Relaxed surfaces of CaMoO3 (Pnma)

Miller indices refer to the conventional cell with roughly a = 5.6 Å, b = 7.8 Å, c = 5.4 Å. A slab's termination, or an adsorbate's site, needn't be the most stable one. Unless it was free, the lattice is the bulk crystal's, which may come from another functional.

A (121) slab (16 Ca, 16 Mo and 48 O atoms), relaxed in PBEsol:
80
Lattice="7.7463 0 0 -0.2504 10.9347 0 0 0 25.6332" pbc="T T F"
O 3.74 1.731 7.821
O 7.57 3.697 7.781
O 3.952 7.239 7.816
O 7.491 9.183 7.805
O 1.932 5.409 8.334
Ca 5.673 2.8 8.622
Ca 1.924 2.901 8.585
O 6.008 0.384 8.711
Mo 0.033 5.296 8.723
Mo 3.804 5.629 8.742
O 1.876 10.568 8.722
Mo 4.029 0.155 8.779
Ca 5.843 8.025 8.842
Ca 1.996 8.188 8.776
Mo -0.092 10.741 8.757
O 5.779 5.476 8.925
O 0.159 7.01 9.812
O 4.113 9.396 9.844
O 0.534 1.504 9.886
O 3.68 3.895 9.874
O 0.396 4.364 10.377
O 3.425 6.594 10.356
O 7.38 9.826 10.431
O 3.788 1.02 10.482
O 5.961 2.723 10.993
Ca 5.832 0.142 11.336
Ca 1.86 0.094 11.376
Mo 0.139 2.694 11.418
Mo 4.026 2.757 11.431
O 5.776 7.713 11.384
Mo -0.025 8.139 11.411
Mo 3.858 8.201 11.404
O 1.91 8.627 11.396
Ca 6.156 5.339 11.526
Ca 2.148 5.252 11.716
O 2.076 2.734 11.884
O 4.257 4.407 12.539
O 7.619 1.082 12.584
O 0.368 6.545 12.561
O 4.243 9.719 12.649
O 4.376 1.601 13.049
O 7.502 3.899 12.985
O 3.631 7.072 13.072
O 7.488 9.211 13.094
O 1.922 10.883 13.75
Ca 1.85 8.366 13.917
Ca 5.589 8.279 14.107
O 2.089 4.991 14.237
Mo 0.14 5.417 14.229
Mo 4.023 5.479 14.222
O 5.969 5.904 14.249
Mo -0.027 10.861 14.202
Mo 3.859 10.924 14.215
Ca 6.163 2.541 14.298
Ca 2.389 2.589 14.257
O 5.784 10.894 14.64
O 0.461 1.663 15.151
O 4.365 3.792 15.202
O 0.573 7.024 15.277
O 3.602 9.254 15.256
O 3.715 1.179 15.747
O 7.632 4.221 15.79
O 3.839 6.608 15.821
O 0.318 9.723 15.759
O 5.966 8.142 16.708
Ca 5.902 5.592 16.791
O 5.987 2.299 16.922
Mo 0.22 2.529 16.854
Mo 4.09 2.877 16.877
O 2.122 3.05 16.911
Ca 2.002 5.43 16.857
Mo 0.194 7.988 16.892
Mo 3.965 8.322 16.91
Ca 2.074 10.717 17.048
Ca 6.072 10.818 17.011
O 2.066 8.209 17.299
O 0.508 0.952 17.812
O 4.254 4.435 17.828
O 0.046 6.379 17.817
O 4.174 9.92 17.852

A (110) slab (12 Ca, 12 Mo and 36 O atoms), relaxed in PBEsol:
60
Lattice="5.3882 0 0 0 9.5183 0 0 0 28.741" pbc="T T F"
O 4.799 0.572 7.235
Ca 2.94 1.685 7.745
O 3.526 3.932 7.871
O 1.851 9.242 8.102
Mo 0.238 0.366 8.775
O 4.115 6.692 9
Mo 3.134 5.136 9.14
O 1.245 1.913 9.309
O 3.976 1.091 9.749
O 1.533 5.895 9.92
Ca 2.546 8.161 9.903
O 0.224 8.462 10.095
Ca 5.195 3.245 10.337
O 2.925 3.733 10.438
Mo 5.142 6.479 10.764
Mo 2.574 1.829 10.993
O 3.702 7.369 11.794
O 2.254 0.142 11.954
O 5.002 4.879 11.974
O 4.124 2.058 12.236
O 1.336 2.746 12.225
Ca 5.225 9.447 12.201
Ca 2.441 5.098 12.275
O 0.909 7.123 12.41
Mo 2.504 8.113 13.137
Mo 5.206 3.388 13.273
Ca 2.575 1.66 14.207
O 2.897 6.49 14.218
O 3.974 9.045 14.191
O 3.571 3.838 14.275
O 0.203 1.888 14.523
O 0.876 4.54 14.466
Ca 5.269 6.718 14.534
O 1.28 8.851 14.55
Mo 2.512 4.99 15.468
Mo 5.198 0.266 15.604
O 3.603 1.255 16.331
Ca 5.135 3.281 16.466
O 4.03 5.632 16.516
O 1.43 6.32 16.505
Ca 2.531 8.449 16.54
O 2.308 3.5 16.767
O 4.948 8.237 16.787
O 1.007 1.009 16.947
Mo 5.268 6.55 17.748
Mo 2.448 1.899 17.977
O 0.231 4.645 18.303
Ca 2.501 5.133 18.404
O 2.918 9.434 18.646
Ca 5.24 0.217 18.838
O 4.227 2.483 18.821
O 1.282 7.287 18.993
O 3.939 6.465 19.432
Mo 0.44 3.242 19.601
O 1.421 1.686 19.741
Mo 2.932 8.013 19.966
O 4.545 8.655 20.639
O 0.832 4.447 20.87
Ca 0.246 6.693 20.996
O 2.105 7.807 21.506

A (110) slab (20 Ca, 20 Mo and 60 O atoms), relaxed in PBEsol:
100
Lattice="5.3882 0 0 0 9.5183 0 0 0 37.7707" pbc="T T F"
O 4.884 0.579 7.23
Ca 3.037 1.695 7.755
O 3.663 3.914 7.908
O 1.948 9.25 8.096
Mo 0.334 0.37 8.762
O 4.192 6.693 8.996
Mo 3.22 5.133 9.152
O 1.332 1.921 9.303
O 4.078 1.087 9.771
O 1.607 5.889 9.919
Ca 2.618 8.147 9.898
O 0.314 8.445 10.061
Ca 5.273 3.247 10.339
O 2.996 3.738 10.452
Mo 5.217 6.467 10.752
Mo 2.648 1.837 10.989
O 3.767 7.362 11.779
O 2.306 0.139 11.952
O 5.061 4.885 11.981
Ca 5.284 9.472 12.087
O 1.397 2.753 12.221
O 4.185 2.089 12.256
Ca 2.514 5.103 12.299
O 0.984 7.128 12.417
Mo 2.589 8.112 13.146
Mo 5.284 3.414 13.292
O 4.103 9.077 14.039
Ca 2.637 1.638 14.125
O 3.647 3.837 14.342
O 2.98 6.526 14.284
O 0.981 4.585 14.43
O 0.299 1.912 14.536
Ca 5.327 6.737 14.511
O 1.41 8.858 14.592
Mo 5.241 0.238 15.504
Mo 2.563 5.027 15.519
O 3.674 1.17 16.274
Ca 5.212 3.282 16.428
O 4.87 8.121 16.532
O 4.172 5.429 16.626
O 2.166 3.505 16.719
O 1.477 6.223 16.657
Ca 2.51 8.381 16.812
O 0.995 0.906 16.982
Mo 2.557 1.871 17.749
Mo 5.263 6.639 17.757
O 4.144 2.814 18.519
Ca 2.631 4.898 18.659
O 3.003 0.231 18.785
O 3.663 7.049 18.87
O 0.969 7.837 18.9
O 0.309 5.137 18.986
Ca 5.325 0.47 19.111
O 1.45 2.554 19.251
Mo 5.251 3.497 20.021
Mo 2.569 8.248 20.014
O 3.689 4.462 20.788
Ca 5.204 6.505 20.959
O 4.86 1.863 21.052
O 4.171 8.663 21.114
O 1.478 9.457 21.145
O 2.176 6.766 21.239
Ca 2.518 2.086 21.343
O 0.98 4.198 21.497
Mo 5.257 0.341 22.252
Mo 2.547 5.13 22.267
O 2.993 3.456 23.235
O 4.104 6.028 23.179
O 3.676 0.783 23.341
Ca 2.633 8.149 23.259
O 0.953 1.531 23.429
O 0.286 8.361 23.487
Ca 5.331 3.73 23.646
O 1.409 5.809 23.732
Mo 2.59 1.954 24.479
Mo 5.283 6.774 24.625
O 3.678 7.759 25.354
Ca 5.208 0.265 25.471
O 1.491 3.279 25.515
O 4.091 2.616 25.55
Ca 2.59 5.415 25.684
O 2.367 0.483 25.79
O 5 5.23 25.819
O 1.072 7.525 25.992
Mo 5.342 3.531 26.782
Mo 2.523 8.42 27.019
O 0.302 1.63 27.319
Ca 2.579 2.122 27.432
O 3.008 6.441 27.71
Ca 5.312 6.739 27.872
O 4.302 8.997 27.852
O 1.384 4.281 27.999
O 4.026 3.448 28.468
Mo 0.526 0.235 28.619
O 1.498 8.194 28.775
Mo 3.028 4.998 29.009
O 4.642 5.636 29.675
O 0.969 1.455 29.863
Ca 0.342 3.673 30.015
O 2.19 4.789 30.541

A (101) slab (12 Ca, 12 Mo and 36 O atoms), relaxed in PBEsol with the first 20 atoms held:
60
Lattice="7.7218 0 0 0 7.7463 0 0 0 25.3204" pbc="T T F"
O 4.176 1.558 11.427
O 7.407 1.558 11.427
O 1.93 3.282 11.381
O 5.791 6.999 11.532
Mo 0 3.498 11.76
Mo 3.861 3.498 11.76
Mo 0 7.371 11.76
Mo 3.861 7.371 11.76
O 1.93 7.742 11.988
O 5.791 3.713 12.139
O 0.315 5.437 12.093
O 3.546 5.437 12.093
Ca 5.791 1.663 13.452
Ca 5.791 5.62 13.538
O 0.315 3.103 13.682
O 3.546 3.103 13.682
O 4.176 7.64 13.71
O 7.407 7.64 13.71
Ca 1.93 1.333 13.939
Ca 1.93 5.123 13.853
O 5.791 3.477 7.743
O 3.942 5.527 7.688
O 7.641 5.527 7.688
O 1.93 7.451 7.692
Mo 3.871 3.625 7.978
Mo 7.711 3.625 7.978
Mo 0.049 7.426 7.96
Mo 3.812 7.426 7.96
O 1.93 3.669 8.083
O 5.791 7.542 8.115
O 0.075 1.655 8.155
O 3.786 1.655 8.155
Ca 5.791 1.753 9.536
Ca 5.791 5.612 9.503
Ca 1.93 1.43 9.782
O 0.346 7.058 9.845
O 3.514 7.058 9.845
O 4.176 3.933 9.87
O 7.407 3.933 9.87
Ca 1.93 5.29 9.922
O 5.791 2.98 15.343
O 4.192 5.317 15.33
O 7.391 5.317 15.33
O 1.93 7.011 15.286
Mo 0.027 3.388 15.653
Mo 3.834 3.388 15.653
Mo 3.909 7.272 15.67
Mo 7.673 7.272 15.67
O 1.93 3.696 15.839
O 0.299 1.452 15.966
O 3.562 1.452 15.966
O 5.791 7.491 16.033
Ca 5.791 1.882 17.283
Ca 5.791 5.319 17.258
Ca 1.93 0.817 17.487
Ca 1.93 5.265 17.492
O 4.247 3.639 17.581
O 7.336 3.639 17.581
O 0.387 6.894 17.601
O 3.474 6.894 17.601

A (010) slab (8 Ca, 8 Mo and 24 O atoms), relaxed in PBEsol with the first 14 atoms held:
40
Lattice="5.3882 0 0 0 5.5653 0 0 0 28.8478" pbc="T T F"
O 3.8 1.162 12.987
O 4.282 3.945 12.987
Mo 0 0 13.301
Mo 2.694 2.783 13.301
O 1.106 1.62 13.616
O 1.588 4.403 13.616
Ca 2.634 0.288 15.232
O 3.116 2.674 15.232
Ca 0.06 3.071 15.232
O 4.966 5.456 15.232
O 1.106 1.62 16.847
O 1.588 4.403 16.847
Mo 0 0 17.162
Mo 2.694 2.783 17.162
O 3.118 2.57 7.502
O 4.964 5.353 7.502
Ca 2.828 0.33 7.762
Ca 5.255 3.112 7.762
O 1.101 1.629 9.147
O 1.593 4.412 9.147
Mo 0.043 0.026 9.419
Mo 2.651 2.809 9.419
O 3.741 1.102 9.763
O 4.341 3.884 9.763
O 0.402 0.11 11.377
Ca 5.317 2.489 11.408
O 2.292 2.892 11.377
Ca 2.765 5.271 11.408
O 3.785 1.147 17.511
O 4.297 3.93 17.511
O 0.477 0.11 19.071
O 2.217 2.893 19.071
Ca 5.312 2.535 19.227
Ca 2.77 5.317 19.227
O 3.965 1.245 20.798
O 4.117 4.027 20.798
Mo 2.634 2.702 20.953
Mo 0.06 5.484 20.953
O 1.278 1.387 21.22
O 1.416 4.17 21.22

A (121) slab (16 Ca, 16 Mo and 48 O atoms), relaxed in PBEsol:
80
Lattice="7.7463 0 0 -0.2504 10.9347 0 0 0 26.3806" pbc="T T F"
O 0.049 1.171 7.821
O 3.694 7.006 8.049
O 7.572 3.837 8.123
O -0.165 9.092 8.208
Ca 1.75 2.566 8.781
Ca 1.866 8.242 8.84
Ca 5.672 8.2 8.945
O 1.934 10.746 8.884
Mo -0.039 10.769 9.004
Mo 3.98 5.564 9.14
O 6.002 5.942 9.109
Ca 6.188 2.377 9.233
O 2.106 4.953 9.159
Mo 0.097 5.278 9.195
Mo 3.748 10.836 9.41
O 5.731 10.806 9.481
O 3.863 1.656 10.007
O 3.717 9.034 10.005
O 4.61 4.018 10.221
O 0.421 1.536 10.3
O 0.545 6.967 10.287
O -0.028 4.32 10.842
O 3.751 6.428 10.848
O 0.315 9.842 10.807
O 5.951 8.096 11.385
Mo 4.144 2.789 11.655
Ca 5.836 5.59 11.669
O 6.051 2.242 11.819
O 2.223 3.091 11.802
Ca 1.869 5.499 11.767
Mo 0.125 8.153 11.814
Mo 4.013 8.153 11.805
Mo 0.275 2.673 11.918
Ca 2.038 10.805 12.049
Ca 6.196 10.819 11.962
O 2.065 8.231 12.23
O 4.218 9.793 12.864
O 4.508 4.238 13.028
O -0.079 6.545 12.959
O 0.637 1.144 13.117
O 3.863 1.51 13.263
O 4.328 7.044 13.421
O 7.487 9.351 13.352
O 0.031 3.796 13.517
O 2.184 5.357 14.151
Ca 2.211 2.784 14.332
Ca 5.799 2.769 14.418
Mo 3.974 10.916 14.462
O 6.194 0.412 14.562
Mo 0.235 5.436 14.575
Mo 4.123 5.436 14.567
Ca 2.379 8.09 14.613
O 2.025 10.498 14.578
Ca 6.159 7.999 14.712
Mo 0.105 10.8 14.725
O 6.044 5.493 14.996
O 0.498 7.161 15.532
O 4.276 9.269 15.539
O 3.934 3.747 15.574
O 4.078 1.118 16.08
O 3.703 6.621 16.093
O 7.385 9.571 16.16
O 0.636 0.998 16.374
O 0.532 4.555 16.375
O 6.264 2.783 16.899
Mo 0.5 2.753 16.97
Ca 6.058 0.277 17.147
Mo 0.269 8.025 17.241
Mo 4.151 8.31 17.186
O 2.143 8.636 17.221
O 5.993 7.647 17.271
Mo 4.288 2.82 17.376
Ca 6.323 5.389 17.435
O 2.315 2.843 17.496
Ca 2.382 5.347 17.54
Ca 2.749 0.088 17.599
O 4.414 4.497 18.173
O 0.555 6.583 18.332
O 4.423 9.751 18.257
O 4.451 1.483 18.56

A (031) slab (20 Ca, 20 Mo and 60 O atoms), relaxed in PBEsol with the first 38 atoms held:
100
Lattice="5.5653 0 0 0 17.9141 0 0 0 26.8386" pbc="T T F"
O 1.162 1.699 11.354
O 0.109 5.444 11.356
O 1.62 10.657 11.354
O 2.674 14.401 11.356
O 3.945 1.264 11.562
O 4.403 10.221 11.562
Mo 0 0.131 11.754
Mo 2.783 9.088 11.754
O 1.162 7.954 11.947
O 1.62 16.911 11.947
O 2.891 3.775 12.153
O 3.945 7.519 12.155
O 5.456 12.732 12.153
O 4.403 16.476 12.155
Ca 5.277 3.339 12.361
Ca 3.071 12.296 12.361
Mo 0 6.657 12.916
Mo 2.783 15.614 12.916
Ca 2.494 1.017 13.47
Ca 0.288 9.974 13.47
O 0.109 0.582 13.678
O 1.62 5.795 13.676
O 2.674 9.539 13.678
O 1.162 14.752 13.676
O 4.403 5.359 13.884
O 3.945 14.316 13.884
Mo 2.783 4.226 14.077
Mo 0 13.183 14.077
O 1.162 3.092 14.27
O 1.62 12.049 14.27
O 3.945 2.657 14.478
O 5.456 7.87 14.476
O 4.403 11.614 14.478
O 2.891 16.827 14.476
Ca 3.071 7.435 14.684
Ca 5.277 16.392 14.684
Mo 0 1.795 15.238
Mo 2.783 10.752 15.238
O 2.479 8.818 7.228
O 0.304 17.775 7.228
Mo 2.619 7.501 8.376
Mo 0.164 16.458 8.376
Ca 0.366 1.719 8.835
O 1.109 6.475 8.814
Ca 2.417 10.676 8.835
O 1.674 15.432 8.814
O 2.559 1.267 9.127
O 3.946 6.251 9.089
O 0.223 10.224 9.127
O 4.402 15.208 9.089
Mo 5.503 5.036 9.452
Mo 2.845 13.994 9.452
O 1.502 3.838 9.7
O 1.281 12.795 9.7
O 4.32 3.493 9.776
O 3.065 8.73 9.809
O 4.028 12.45 9.776
O 5.283 17.687 9.809
Ca 5.336 8.254 10.081
Ca 3.012 17.211 10.081
Mo 2.762 2.591 10.476
Mo 0.021 11.548 10.476
Ca 2.516 5.795 11.172
Ca 0.267 14.752 11.172
Ca 0.305 5.194 15.735
Ca 2.477 14.151 15.735
O 1.632 0.95 16.016
O 2.655 4.701 15.979
O 1.151 9.907 16.016
O 0.127 13.659 15.979
O 4.405 0.534 16.246
O 3.943 9.491 16.246
Mo 5.54 8.353 16.424
Mo 2.808 17.31 16.424
O 1.609 7.168 16.566
O 1.173 16.125 16.566
O 5.481 3.083 16.743
O 2.867 12.04 16.743
Ca 3.102 2.614 16.791
O 4.403 6.689 16.806
Ca 5.245 11.572 16.791
O 3.945 15.646 16.806
Mo 2.699 5.823 17.656
Mo 0.084 14.78 17.656
Ca 0.339 0.074 18.161
Ca 2.443 9.031 18.161
O 1.06 4.97 18.258
O 0.173 8.682 18.31
O 1.723 13.927 18.258
O 2.61 17.639 18.31
Mo 5.421 3.467 18.649
O 3.802 4.439 18.553
Mo 2.926 12.424 18.649
O 4.546 13.396 18.553
Ca 5.195 6.695 19.04
Ca 3.153 15.652 19.04
O 2.961 7.08 19.075
O 5.387 16.037 19.075
O 0.172 1.96 19.503
O 2.61 10.918 19.503

A (112) slab (20 Ca, 20 Mo and 60 O atoms), relaxed in PBEsol with the first 36 atoms held:
100
Lattice="9.5183 0 0 -3.0104 10.5151 0 0 0 26.2589" pbc="T T F"
O 6.956 2.365 11.066
Ca 4.652 9.579 11.116
O 0.935 6.988 11.445
Mo 3.132 3.583 11.627
Mo 1.627 8.841 11.627
O 5.329 0.179 11.808
Ca -1.398 8.103 12.137
O -0.692 4.802 12.187
O 1.081 0.111 12.411
Ca -0.229 2.444 12.377
O 3.556 5.365 12.413
O 3.257 8.164 12.522
O 4.635 2.755 12.613
Mo 6.264 1.645 12.783
Mo 4.759 6.903 12.783
O 7.894 0.535 12.954
O 6.262 5.641 13.045
Ca 3.24 0.846 13.19
O 1.929 3.179 13.156
O 5.962 8.44 13.154
Ca 1.398 5.702 13.43
O 0.692 9.003 13.379
O 7.199 3.111 13.758
Mo 7.891 4.964 13.94
Mo 6.386 10.222 13.94
O -0.935 6.817 14.122
O 5.572 0.925 14.501
Ca 4.867 4.226 14.451
O 0.302 1.488 14.727
O 4.335 6.749 14.725
Ca 3.025 9.082 14.69
O 0.003 4.287 14.836
O -1.63 9.393 14.926
Mo 1.505 3.025 15.097
Mo 0 8.283 15.097
O 1.63 7.173 15.268
O 1.765 9.453 7.228
O -0.421 2.036 7.703
O 3.444 5.391 7.841
Ca -1.378 5.652 7.822
O -1.956 7.877 7.851
Ca 6.343 10.235 7.937
O 3.718 2.595 8.019
Mo 4.65 4.151 8.267
Mo 3.19 9.455 8.262
O 6.337 3.039 8.461
O 4.827 8.408 8.493
Ca 0.025 8.701 8.534
O 1.858 0.303 8.593
O 6.019 5.673 8.608
Ca 1.553 2.658 8.726
O 0.532 6.415 8.814
O 7.177 0.477 8.904
Mo 7.937 2.289 9.176
Mo 6.285 7.469 9.28
O -0.891 4.095 9.501
Ca 4.93 1.515 9.813
Ca 2.964 6.319 9.877
O 2.616 8.583 9.894
O 4.398 4.046 10.158
O 6.783 9.23 10.182
O -0.032 1.487 10.259
O -1.696 6.624 10.367
Mo 1.523 0.249 10.495
Mo 0.041 5.538 10.454
O 1.642 4.409 10.588
O 0.014 9.536 10.749
O 2.71 1.792 10.848
Ca 6.549 4.723 10.886
O 5.155 7.061 10.872
O 3.046 1.739 15.281
O 2.732 4.557 15.515
Ca 6.399 7.54 15.489
O 5.151 9.815 15.455
Ca 7.566 1.761 15.586
O 6.865 5.176 15.634
O 0.892 9.724 16.141
Mo 4.662 1.07 16.389
Mo 3.224 6.36 16.352
O 5.296 2.935 16.529
Ca 1.745 0.393 16.648
O -0.701 7.403 16.779
Ca -0.118 5.079 17.019
O 3.572 8.186 17.029
O 6.237 0.348 17.133
O 1.032 2.692 17.166
O 4.702 5.527 17.207
Mo 6.334 4.454 17.345
Mo 4.894 9.885 17.443
O 7.833 3.207 17.57
Ca 3.149 3.594 17.636
O 1.882 5.918 17.715
O 6.357 8.529 17.728
O 3.539 1.344 17.851
Ca 1.426 8.211 17.914
Mo -0.506 1.841 18.099
O 7.432 5.731 18.43
Mo -1.713 7.567 18.413
O 8.703 0.245 18.984
O -0.417 8.297 19.366

A (120) slab (16 Ca, 16 Mo and 48 O atoms), relaxed in PBEsol:
80
Lattice="5.3882 0 0 0 13.5467 0 0 0 27.4529" pbc="T T F"
O 5.251 1.282 7.013
O 5.102 8.147 7.18
O 4.128 10.952 7.865
Ca 0.126 12.792 8.02
Mo 5.186 2.492 8.294
O 3.12 5.874 8.321
Ca 5.322 6.173 8.396
Mo 5.057 9.446 8.384
O 2.278 12.77 8.405
O 3.456 3.024 8.837
O 0.917 3.959 8.894
O 1.217 10.236 9.193
Mo 2.614 4.701 9.635
Mo 2.917 11.351 9.552
Ca 2.716 0.919 9.815
O 0.379 1.422 9.79
O 5.094 8.056 9.774
Ca 2.701 8.157 10.084
O 4.383 12.568 10.126
O 1.543 6.156 10.473
O 4.265 5.4 10.727
O 1.719 12.498 11.001
O 3.13 10.202 11.223
Mo 0.083 0.138 11.31
Ca 0.028 3.413 11.347
O 2.342 3.609 11.337
Mo 0.003 6.946 11.408
Ca 0.184 10.602 11.473
O 3.927 1.311 11.802
O 1.102 8.452 12.097
O 3.767 7.691 12.274
O 1.198 1.301 12.478
Ca 2.804 5.576 12.749
O 5.006 12.47 12.819
Mo 2.763 2.449 12.903
Mo 2.737 9.271 12.918
O 0.459 5.886 12.987
Ca 2.713 12.804 13.077
O 4.286 3.615 13.412
O 1.626 10.733 13.64
O 4.321 10.015 13.813
O 1.592 3.586 14.041
Ca 0.019 7.944 14.376
O 3.153 1.315 14.466
Mo 0.069 4.752 14.55
Mo 0.043 11.477 14.535
O 2.312 8.278 14.634
Ca 0.11 1.626 14.704
O 3.892 5.9 14.975
O 1.073 13.057 15.179
O 3.796 12.296 15.356
O 1.233 5.89 15.651
Mo 2.697 0.255 16.045
Ca 2.878 10.146 15.98
O 5.036 3.592 16.115
Ca 2.723 3.788 16.106
Mo 2.777 7.063 16.142
O 0.435 10.546 16.23
O 4.413 8.25 16.452
O 1.571 1.801 16.726
O 4.238 1.045 16.98
O 1.689 8.18 17.327
Ca 0.007 12.591 17.369
Ca 0.022 6.282 17.638
O 3.073 5.779 17.663
O 2.4 12.692 17.679
Mo 5.308 2.5 17.818
Mo 0.223 9.397 17.901
O 3.911 10.512 18.26
O 3.611 3.242 18.559
O 0.762 4.177 18.616
O 4.972 7.978 19.047
Ca 2.628 1.029 19.057
O 0.426 1.327 19.131
Mo 2.363 11.303 19.069
Mo 2.492 4.709 19.159
Ca 2.82 7.956 19.433
O 1.434 9.796 19.588
O 2.408 12.601 20.273
O 2.557 5.919 20.44

A (100) slab (8 Ca, 8 Mo and 24 O atoms), relaxed in PBEsol:
40
Lattice="5.3882 0 0 0 7.7218 0 0 0 25.6924" pbc="T T F"
O 0.985 3.976 7.783
O 0.985 7.606 7.783
O 2.99 5.791 8.535
Ca 0.076 1.93 8.566
O 2.461 1.93 8.728
Mo 2.578 3.893 8.713
Mo 2.578 7.689 8.713
Ca 5.313 5.791 8.799
O 4.262 0.225 9.809
O 4.262 3.636 9.809
O 1.732 4.158 10.456
O 1.732 7.424 10.456
Ca 2.791 1.93 11.194
O 5.032 5.791 11.318
O 0.416 1.93 11.44
Mo 0.007 3.882 11.411
Mo 0.007 7.701 11.411
Ca 2.676 5.791 11.839
O 3.806 0.297 12.599
O 3.806 3.564 12.599
O 1.112 4.158 13.093
O 1.112 7.425 13.093
Ca 5.37 1.93 13.853
Mo 2.701 0.021 14.281
Mo 2.701 3.84 14.281
O 3.111 5.791 14.252
O 2.338 1.93 14.374
Ca 0.097 5.791 14.498
O 4.426 0.297 15.237
O 4.426 3.564 15.237
O 1.568 4.086 15.883
O 1.568 7.497 15.883
Ca 2.619 1.93 16.894
Mo 5.272 0.032 16.979
Mo 5.272 3.828 16.979
O 5.155 5.791 16.965
Ca 2.77 5.791 17.126
O 0.296 1.93 17.158
O 3.679 0.116 17.909
O 3.679 3.745 17.909

A (131) slab (20 Ca, 20 Mo and 60 O atoms), relaxed in PBEsol with the first 41 atoms held:
100
Lattice="7.7463 0 0 3.4975 13.9461 0 0 0 26.964" pbc="T T F"
O 5.688 10.088 11.213
O 8.141 2.85 11.389
O 7.962 5.66 11.461
Ca 9.33 12.52 11.536
Ca 5.373 12.448 11.584
O 5.938 1.155 11.76
O 3.501 5.155 11.797
O 4.143 7.862 11.937
Mo 3.998 1.052 12.207
Mo 7.871 1.052 12.207
O 7.351 8.188 12.476
O 7.993 10.895 12.616
O 2.059 0.949 12.653
Ca 6.121 3.602 12.829
Ca 2.164 3.53 12.877
O 3.532 10.39 12.952
O 3.353 13.2 13.024
O 5.806 5.962 13.2
Mo 3.873 6.413 13.278
Mo 7.746 6.413 13.278
O 1.94 6.864 13.356
O 7.891 13.572 13.533
O 4.214 2.436 13.604
Ca 9.371 9.225 13.727
Ca 5.582 9.297 13.679
O 7.5 1.931 13.94
O 5.688 11.877 13.904
O 8.141 4.639 14.08
Mo 3.748 11.774 14.35
Mo 7.621 11.774 14.35
O 3.603 4.964 14.62
O 4.245 7.672 14.76
O 9.554 11.672 14.796
Ca 6.163 0.306 15.021
Ca 2.373 0.378 14.973
O 7.531 7.166 15.096
O 7.351 9.977 15.167
O 2.059 2.738 15.344
Mo 3.998 3.19 15.422
Mo 7.871 3.19 15.422
O 5.938 3.641 15.5
O 3.282 11.573 7.627
O 3.722 0.8 8.402
O 7.608 2.793 8.728
Ca 5.752 10.139 8.804
Ca 9.734 10.157 8.754
O 5.59 12.519 8.911
Mo 3.634 12.732 8.981
Mo 7.503 13.03 9.045
O 9.469 13.312 9.128
O 3.883 9.069 9.293
Ca 5.709 1.708 9.449
Ca 1.916 1.795 9.415
O 4.164 6.076 9.367
O 7.166 8.466 9.578
O 1.973 4.372 9.665
O 7.874 11.125 9.797
Mo 7.826 4.126 10.009
Mo 3.889 4.412 10.065
O 5.842 4.159 10.308
O 3.345 11.459 10.443
O 0.523 0.186 10.457
Ca 5.954 6.865 10.635
Ca 2.168 6.802 10.695
O 3.644 2.497 10.902
O 7.275 13.499 10.91
O 9.544 9.176 11.025
Mo 3.742 9.592 11.14
Mo 7.636 9.632 11.08
O 3.982 13.243 15.643
O 4.106 10.347 15.672
Ca 5.758 5.951 15.882
Ca 1.86 6.138 15.872
O 4.331 1.319 16.041
O 7.214 12.638 16.095
O 9.685 8.626 16.237
Mo 3.914 8.497 16.44
O 8.113 4.559 16.746
Mo 7.696 8.561 16.659
O 7.65 1.704 16.785
O 5.781 8.537 16.853
Ca 5.898 11.013 17.111
Ca 9.731 11.138 17.082
O 9.547 13.435 17.302
O 3.75 6.832 17.384
Mo 3.788 13.713 17.49
Mo 4.16 0.113 17.56
O 3.847 3.265 17.574
O 2.182 0.3 17.703
O 7.892 7.054 17.811
O 7.892 10.051 17.775
Ca 1.723 2.648 18.049
Mo 3.86 5.094 18.091
O 4.003 11.989 18.114
Ca 5.975 2.64 18.185
O 5.791 5.143 18.208
O 2.04 5.1 18.55
Mo 7.809 5.235 18.477
O 4.639 0.954 19.043
O 7.718 3.548 19.28

A (001) slab (8 Ca, 8 Mo and 24 O atoms), relaxed in PBEsol:
40
Lattice="5.5653 0 0 0 7.7218 0 0 0 25.3139" pbc="T T F"
O 3.831 4.028 7.781
O 3.831 7.554 7.781
O 5.495 1.93 8.305
Ca 2.974 1.93 8.593
Ca 2.588 5.791 8.575
Mo 5.451 0.031 8.654
Mo 5.451 3.83 8.654
O 0.17 5.791 8.817
O 1.604 0.255 9.71
O 1.604 3.606 9.71
O 4.515 0.299 10.355
O 4.515 3.562 10.355
O 2.957 5.791 10.856
Ca 0.326 1.93 11.312
Mo 2.792 3.866 11.288
Ca 5.335 5.791 11.313
Mo 2.792 7.717 11.288
O 2.701 1.93 11.657
O 1.145 4.185 12.376
O 1.145 7.397 12.376
O 3.927 4.185 12.938
O 3.927 7.397 12.938
O 5.484 1.93 13.657
Ca 3.109 1.93 14.001
Mo 0.009 3.866 14.026
Ca 2.552 5.791 14
Mo 0.009 7.717 14.026
O 0.175 5.791 14.458
O 1.732 0.299 14.959
O 1.732 3.562 14.959
O 4.386 0.255 15.604
O 4.386 3.606 15.604
O 2.953 5.791 16.497
Mo 2.668 0.031 16.66
Ca 0.191 1.93 16.721
Mo 2.668 3.83 16.66
Ca 5.371 5.791 16.739
O 2.712 1.93 17.009
O 1.048 4.028 17.533
O 1.048 7.554 17.533
